Relaxed structures: P63/mmc Mo2GaC(0001) on Fd-3m Si(100)

9 cells of Mo2GaC(0001) on 5 of Si(100), with [1-100] along [001]; the film is strained by +2.9% and −0.9% in the plane and −1.2% along its normal. The learned potential PET-MAD placed the film on the substrate, for up to three pairs of terminations. DFT then relaxed up to 6 Å on each side of the interface, with the rest of the substrate held and the rest of the film rigid, and the same atoms of each slab alone.

The interface (18 C, 18 Ga, 10 H, 36 Mo and 85 Si atoms), relaxed in r2SCAN+rVV10:
167
Lattice="3.8403 3.8403 0 -11.5209 7.6806 0 0 0 50.4" pbc="T T F"
H -1.918 1.659 7.423
H -5.758 5.5 7.423
H -1.917 5.5 7.423
H -9.598 9.34 7.423
H -5.758 9.34 7.423
H -1.926 3.691 8.573
H 1.915 3.691 8.573
H -9.606 7.531 8.573
H -5.766 7.531 8.573
H -1.926 7.531 8.573
Si -1.92 2.223 8.797
Si 1.92 2.223 8.797
Si -5.761 6.063 8.797
Si -1.92 6.063 8.797
Si -5.761 9.904 8.797
Si -0.001 1.895 10.088
Si -7.682 5.736 10.088
Si -3.842 5.736 10.088
Si -0.001 5.736 10.088
Si -7.682 9.576 10.088
Si -3.84 3.818 11.444
Si 0 3.818 11.444
Si -7.68 7.658 11.444
Si -3.84 7.658 11.444
Si -7.68 11.498 11.444
Si -5.761 3.842 12.801
Si -1.921 3.842 12.801
Si 1.92 3.842 12.801
Si -9.601 7.683 12.801
Si -5.761 7.683 12.801
Si -1.92 1.92 14.155
Si 1.92 1.92 14.155
Si -5.76 5.76 14.155
Si -1.92 5.76 14.155
Si -5.76 9.601 14.155
Si 0 1.92 15.513
Si -7.681 5.76 15.513
Si -3.84 5.76 15.513
Si 0 5.76 15.513
Si -7.681 9.601 15.513
Si 0 0 16.871
Si -3.84 3.84 16.871
Si 0 3.84 16.871
Si -7.681 7.681 16.871
Si -3.84 7.681 16.871
Si -5.76 3.84 18.228
Si -1.92 3.84 18.228
Si 1.92 3.84 18.228
Si -9.601 7.681 18.228
Si -5.76 7.681 18.228
Si -1.92 1.92 19.586
Si 1.92 1.92 19.586
Si -5.76 5.76 19.586
Si -1.92 5.76 19.586
Si -5.76 9.601 19.586
Si 0 1.92 20.944
Si -7.681 5.76 20.944
Si -3.84 5.76 20.944
Si 0 5.76 20.944
Si -7.681 9.601 20.944
Si 0 0 22.302
Si -3.84 3.84 22.302
Si 0 3.84 22.302
Si -7.681 7.681 22.302
Si -3.84 7.681 22.302
Si -5.76 3.84 23.659
Si -1.92 3.84 23.659
Si 1.92 3.84 23.659
Si -9.601 7.681 23.659
Si -5.76 7.681 23.659
Si -1.92 1.92 25.017
Si 1.92 1.92 25.017
Si -5.76 5.76 25.017
Si -1.92 5.76 25.017
Si -5.76 9.601 25.017
Si -7.682 9.612 26.315
Si 0 1.922 26.43
Si -3.844 5.734 26.389
Si 0.005 5.732 26.352
Si -7.676 5.78 26.395
Si -3.821 3.775 27.718
Si -3.838 7.675 27.731
Si -7.701 7.759 27.698
Si -7.641 11.451 27.721
Si -0.009 3.88 27.786
Si -5.804 7.743 29.047
Si 1.975 3.781 29.062
Si -9.57 7.633 29.11
Si -1.883 7.615 29.08
Si -1.961 3.877 29.152
Si -1.69 1.881 30.346
Si 1.482 1.871 30.338
Si -5.816 5.771 30.263
Si -2.675 5.802 30.349
Si -5.051 9.571 30.323
Mo -9.444 7.589 32.09
Mo -2.189 4.076 32.154
Mo -4.313 6.16 32.235
Mo -1.41 7.107 32.167
Mo -6.426 8.376 32.17
Mo -8.671 10.496 32.247
Mo -0.055 1.965 32.286
Mo 0.827 5.029 32.341
Mo -7.315 5.456 32.262
C -3.874 4.526 33.345
C -0.955 5.408 33.315
C -3.044 7.519 33.322
C -11.13 7.945 33.312
C -8.157 8.806 33.289
C -5.223 9.679 33.344
C 1.219 3.274 33.405
C -6.041 6.705 33.398
C -1.789 2.407 33.457
Mo -3.525 2.87 34.525
Mo -0.516 3.676 34.53
Mo -5.621 4.949 34.54
Mo -2.595 5.824 34.526
Mo -7.771 7.104 34.506
Mo -4.752 7.946 34.498
Mo -9.851 9.212 34.54
Mo -6.892 10.112 34.469
Mo 2.52 4.53 34.575
Ga -0.085 1.964 36.589
Ga -2.219 4.098 36.589
Ga 0.768 4.951 36.589
Ga -7.339 5.378 36.589
Ga -4.352 6.231 36.589
Ga -1.365 7.085 36.589
Ga -9.473 7.511 36.589
Ga -6.486 8.365 36.589
Ga -8.619 10.498 36.589
Mo -3.489 2.831 38.661
Mo -0.502 3.685 38.661
Mo 2.485 4.538 38.661
Mo -5.622 4.965 38.661
Mo -2.635 5.818 38.661
Mo -7.756 7.098 38.661
Mo -4.769 7.952 38.661
Mo -9.889 9.232 38.661
Mo -6.902 10.085 38.661
C -1.776 2.414 39.825
C 1.211 3.268 39.825
C -3.909 4.548 39.825
C -0.922 5.401 39.825
C -6.043 6.681 39.825
C -3.056 7.535 39.825
C -11.163 7.961 39.825
C -8.176 8.815 39.825
C -5.189 9.668 39.825
Mo -0.058 1.996 40.973
Mo -2.191 4.13 40.973
Mo 0.795 4.983 40.973
Mo -7.312 5.41 40.973
Mo -4.325 6.263 40.973
Mo -1.338 7.117 40.973
Mo -9.445 7.543 40.973
Mo -6.458 8.397 40.973
Mo -8.592 10.53 40.973
Ga -3.472 2.85 43.044
Ga -0.485 3.704 43.044
Ga 2.502 4.557 43.044
Ga -5.606 4.984 43.044
Ga -2.619 5.837 43.044
Ga -7.739 7.117 43.044
Ga -4.752 7.971 43.044
Ga -9.873 9.251 43.044
Ga -6.886 10.104 43.044

The strained slab of P63/mmc Mo2GaC(0001) alone (18 C, 18 Ga and 36 Mo atoms), relaxed in r2SCAN+rVV10:
72
Lattice="3.8403 3.8403 0 -11.5209 7.6806 0 0 0 24" pbc="T T F"
Mo -0.047 1.952 6.624
Mo -2.181 4.085 6.624
Mo 0.807 4.939 6.624
Mo -7.301 5.366 6.624
Mo -4.314 6.219 6.624
Mo -1.327 7.073 6.624
Mo -9.435 7.499 6.624
Mo -6.447 8.353 6.624
Mo -8.581 10.486 6.624
C -1.755 2.377 7.706
C 1.232 3.23 7.705
C -3.889 4.51 7.706
C -0.902 5.363 7.705
C -6.022 6.644 7.705
C -3.035 7.497 7.705
C -11.142 7.924 7.706
C -8.156 8.777 7.705
C -5.169 9.63 7.706
Mo -3.454 2.808 8.889
Mo -0.467 3.662 8.889
Mo 2.52 4.515 8.889
Mo -5.588 4.942 8.889
Mo -2.601 5.795 8.889
Mo -7.721 7.075 8.889
Mo -4.734 7.929 8.889
Mo -9.854 9.209 8.889
Mo -6.868 10.062 8.889
Ga -0.063 1.936 10.947
Ga -2.196 4.069 10.947
Ga 0.79 4.923 10.947
Ga -7.317 5.349 10.947
Ga -4.33 6.203 10.947
Ga -1.343 7.056 10.947
Ga -9.45 7.483 10.947
Ga -6.464 8.336 10.947
Ga -8.597 10.47 10.947
Mo -3.466 2.803 13.019
Mo -0.48 3.656 13.019
Mo 2.507 4.509 13.019
Mo -5.6 4.936 13.019
Mo -2.613 5.79 13.019
Mo -7.733 7.07 13.019
Mo -4.747 7.923 13.019
Mo -9.867 9.203 13.019
Mo -6.88 10.056 13.019
C -1.753 2.386 14.183
C 1.234 3.239 14.183
C -3.887 4.519 14.183
C -0.9 5.372 14.183
C -6.02 6.653 14.183
C -3.033 7.506 14.183
C -11.141 7.933 14.183
C -8.154 8.786 14.183
C -5.167 9.639 14.183
Mo -0.036 1.967 15.33
Mo -2.169 4.101 15.33
Mo 0.818 4.954 15.33
Mo -7.29 5.381 15.33
Mo -4.303 6.234 15.33
Mo -1.316 7.088 15.33
Mo -9.423 7.515 15.33
Mo -6.436 8.368 15.33
Mo -8.57 10.502 15.33
Ga -3.45 2.821 17.401
Ga -0.463 3.675 17.401
Ga 2.524 4.528 17.401
Ga -5.583 4.955 17.401
Ga -2.596 5.808 17.401
Ga -7.717 7.088 17.401
Ga -4.73 7.942 17.401
Ga -9.85 9.222 17.401
Ga -6.863 10.075 17.401
